Relaxed crystal structures

Mo2P (Fm-3m), relaxed in r2SCAN:
{"group": "Fm-3m", "cell": {"a": 5.72}, "sites": [["P", "4a", 0, 0, 0], ["Mo", "8c", 0.25, 0.25, 0.25]]}

LaF2 (I4/mmm), relaxed in r2SCAN:
{"group": "I4/mmm", "cell": {"a": 3.947, "c": 6.465}, "sites": [["La", "2a", 0, 0, 0], ["F", "4d", 0, 0.5, 0.25]]}

LaF2 (I4/mmm), no spin, relaxed in r2SCAN:
{"group": "I4/mmm", "cell": {"a": 3.912, "c": 6.534}, "sites": [["La", "2a", 0, 0, 0], ["F", "4d", 0, 0.5, 0.25]]}

NpN2 (Fm-3m), relaxed in r2SCAN:
{"group": "Fm-3m", "cell": {"a": 5.226}, "sites": [["Np", "4a", 0, 0, 0], ["N", "8c", 0.25, 0.25, 0.25]]}

Rh2Si (Fm-3m), relaxed in PBEsol:
{"group": "Fm-3m", "cell": {"a": 5.552}, "sites": [["Si", "4a", 0, 0, 0], ["Rh", "8c", 0.25, 0.25, 0.25]]}
